Relaxed point defects in SnCa2Se3 (C2/m)

Each is one defect in a periodic cell, named by the atoms that it adds and removes. Nearby atoms may have rearranged, and its site needn't be the most stable one. Unless it was free, the lattice is the bulk crystal's, which may come from another functional.

One interstitial H atom (Ca16HSe24Sn8, charge +1), loosely relaxed in r2SCAN:
49
Lattice="-6.1084 -6.3468 6.9352 6.1084 -6.3468 -6.9352 8.5495 -6.3468 6.9329" pbc="T T T"
Ca 8.562 -8.674 -3.418
Ca 4.822 -6.345 -3.445
Se 2.43 -10.603 -1.76
Se 6.088 -8.447 -1.788
Se 2.389 -6.347 -1.772
Se 9.79 -10.654 -1.74
Ca 10.989 -12.693 0.017
Sn 7.296 -10.605 0.014
Sn 3.665 -8.448 -0.021
Ca 7.297 -6.35 -0.032
Sn 3.665 -4.243 -0.019
Se 12.171 -10.571 1.744
Se 1.169 -8.418 1.746
Se 4.898 -6.347 1.746
Se 1.171 -4.276 1.746
Se 8.547 -12.693 1.787
Se 4.862 -10.599 1.788
Se 8.529 -8.43 1.756
Se 1.324 -12.694 1.914
H 2.213 -12.69 3.206
Ca 9.765 -14.843 3.454
Ca 6.074 -12.694 3.472
Ca 9.766 -10.544 3.455
Ca 2.453 -10.368 3.516
Ca -1.254 -8.481 3.464
Ca 6.09 -8.46 3.455
Ca 2.423 -6.347 3.458
Ca -1.254 -4.215 3.464
Se 3.556 -12.695 5.082
Se -0.017 -10.596 5.15
Se 7.361 -14.828 5.189
Se 7.362 -10.561 5.189
Se -3.679 -8.439 5.176
Se 3.681 -8.388 5.195
Se -0.047 -6.347 5.166
Se 7.28 -6.348 5.153
Sn 8.496 -16.809 6.827
Sn 8.495 -8.58 6.827
Ca 8.531 -12.694 6.945
Sn 1.189 -8.436 6.949
Ca -2.413 -6.347 6.923
Sn 4.816 -14.819 6.998
Sn 4.816 -10.569 6.999
Se 6.098 -12.694 8.695
Se 2.421 -10.61 8.691
Se 6.062 -8.468 8.68
Se -1.248 -8.44 8.723
Ca 3.643 -12.694 10.413
Ca -0.019 -10.583 10.39

One interstitial H atom (Ca16HSe24Sn8, charge -1), relaxed in r2SCAN:
49
Lattice="-6.1084 -6.3468 6.9352 6.1084 -6.3468 -6.9352 8.5495 -6.3468 6.9329" pbc="T T T"
Ca 4.847 -6.349 -3.469
Ca 8.556 -8.496 -3.42
Se 2.471 -10.611 -1.759
Se 9.848 -10.592 -1.771
Se 6.092 -8.391 -1.759
Se 2.36 -6.284 -1.802
Sn 3.676 -8.432 -0.034
Ca 0.006 -6.353 0.032
Sn 3.649 -4.25 -0.016
Sn -0.005 -2.109 0.037
Sn 7.338 -10.586 0.537
Se 8.716 -12.897 1.686
Se 4.62 -10.586 1.691
Se 12.17 -10.609 1.739
Se 8.677 -8.256 1.686
Se 1.224 -12.698 1.776
Se 1.174 -8.432 1.783
Se 4.934 -6.377 1.767
Se 1.232 -4.26 1.804
H 7.315 -10.584 2.517
Ca 6.182 -12.569 3.389
Ca 9.625 -10.555 3.391
Ca 6.176 -8.617 3.392
Ca 9.808 -14.885 3.481
Ca 2.374 -10.544 3.482
Ca -1.262 -8.494 3.458
Ca 2.449 -6.343 3.515
Ca -1.175 -4.212 3.527
Se 7.372 -14.747 5.119
Se 3.659 -12.664 5.129
Se -0.044 -10.616 5.146
Se -3.695 -8.481 5.141
Se 3.715 -8.465 5.122
Se 7.322 -6.39 5.131
Se -0.053 -6.416 5.17
Se 7.32 -10.605 5.309
Sn 4.908 -14.79 6.848
Sn 8.529 -16.926 6.948
Ca 1.214 -12.658 6.897
Sn 1.207 -8.442 6.88
Ca -2.475 -6.394 6.9
Ca 4.94 -6.371 6.869
Sn 4.881 -10.601 6.969
Se 6.157 -12.666 8.72
Se 2.416 -10.607 8.723
Se 6.123 -8.458 8.714
Se -1.222 -8.397 8.706
Ca 3.695 -12.656 10.415
Ca 0.001 -10.544 10.392

One interstitial H atom (Ca32HSe48Sn16, atomic moments summing to 0.6 μB), relaxed in r2SCAN:
97
Lattice="7.329 -12.6937 -0.0012 7.329 12.6937 -0.0012 -4.8879 0 13.8693" pbc="T T T"
Sn 10.964 -4.238 0.022
Ca 7.338 6.327 0.004
Sn 7.335 10.616 0.018
Se 8.532 -8.432 1.742
Se 4.912 -6.347 1.745
Se 4.87 -2.089 1.743
Se 1.248 0.002 1.747
Se 8.575 0 1.744
Se 4.87 2.087 1.74
Se 12.198 2.093 1.738
Se 8.536 4.251 1.75
Se 8.53 -4.256 1.754
Se 12.187 -2.078 1.769
Se 4.911 6.344 1.762
Se 8.533 8.435 1.756
Ca 6.107 -8.49 3.447
Ca 6.106 -0.002 3.448
Ca 2.444 2.15 3.444
Ca 9.773 2.145 3.444
Ca 6.107 4.196 3.45
Ca 9.769 -6.349 3.458
Ca 6.101 -4.202 3.454
Ca 2.445 -2.146 3.451
Ca 9.767 -2.14 3.461
Ca 13.43 0.007 3.452
Ca 9.771 6.346 3.45
Ca 6.103 8.495 3.456
Se 3.678 -8.441 5.143
Se 3.673 -4.259 5.147
Se 0.023 -2.087 5.144
Se 3.631 0.009 5.14
Se 10.963 0.012 5.146
Se 0.012 2.085 5.141
Se 7.343 2.091 5.143
Se 3.684 4.25 5.144
Se 7.302 6.345 5.145
Se 7.302 -6.344 5.154
Se 7.343 -2.095 5.157
Se 3.672 8.437 5.159
Sn 4.887 -10.583 6.917
Ca 4.871 -6.357 6.901
Sn 1.216 -4.24 6.918
Sn 8.547 -4.243 6.928
Sn 4.871 -2.1 6.91
Ca 1.219 0.002 6.911
Ca 8.543 0.018 6.903
Sn 4.887 2.1 6.917
Sn 1.224 4.228 6.907
Sn 8.55 4.241 6.917
Ca 4.898 6.339 6.902
Sn 4.892 10.6 6.908
Se 6.022 -4.249 8.632
Se 9.79 -2.036 8.631
Se 2.493 6.279 8.631
Se 6.095 -8.422 8.681
Se 2.46 -6.348 8.679
Se 2.413 -2.089 8.68
Se -1.191 0.01 8.68
Se 6.14 -0.01 8.681
Se 2.43 2.08 8.68
Se 9.758 2.099 8.678
Se 6.096 4.25 8.679
Se 6.072 8.436 8.679
H 8.581 -4.286 9.951
Ca 7.357 -6.296 10.347
Ca 7.359 -2.201 10.342
Ca 3.599 8.492 10.346
Ca 3.668 -12.681 10.383
Ca 3.668 -8.481 10.383
Ca 3.648 -4.2 10.383
Ca -0.017 -2.147 10.381
Ca 3.668 -0.011 10.381
Ca 7.333 2.137 10.381
Ca 0.004 2.156 10.379
Ca 3.67 4.188 10.383
Ca 7.316 6.349 10.38
Se 1.237 -8.435 12.082
Se 4.87 -6.33 12.08
Se 1.225 -4.256 12.084
Se -2.453 -2.096 12.081
Se 4.915 -2.103 12.078
Se 1.19 -0.002 12.081
Se 8.525 -0.017 12.076
Se -2.422 2.099 12.082
Se 4.906 2.08 12.081
Se 1.237 4.276 12.074
Se 4.837 6.355 12.073
Se 1.214 8.47 12.197
Sn 2.439 -10.583 13.841
Ca 2.44 -6.345 13.844
Sn -1.235 -4.242 13.845
Sn 2.44 -2.1 13.843
Ca -1.226 -0.002 13.842
Ca 6.107 -0.007 13.843
Sn 2.441 2.105 13.846
Sn 6.104 4.243 13.844
Sn -1.218 4.252 13.844
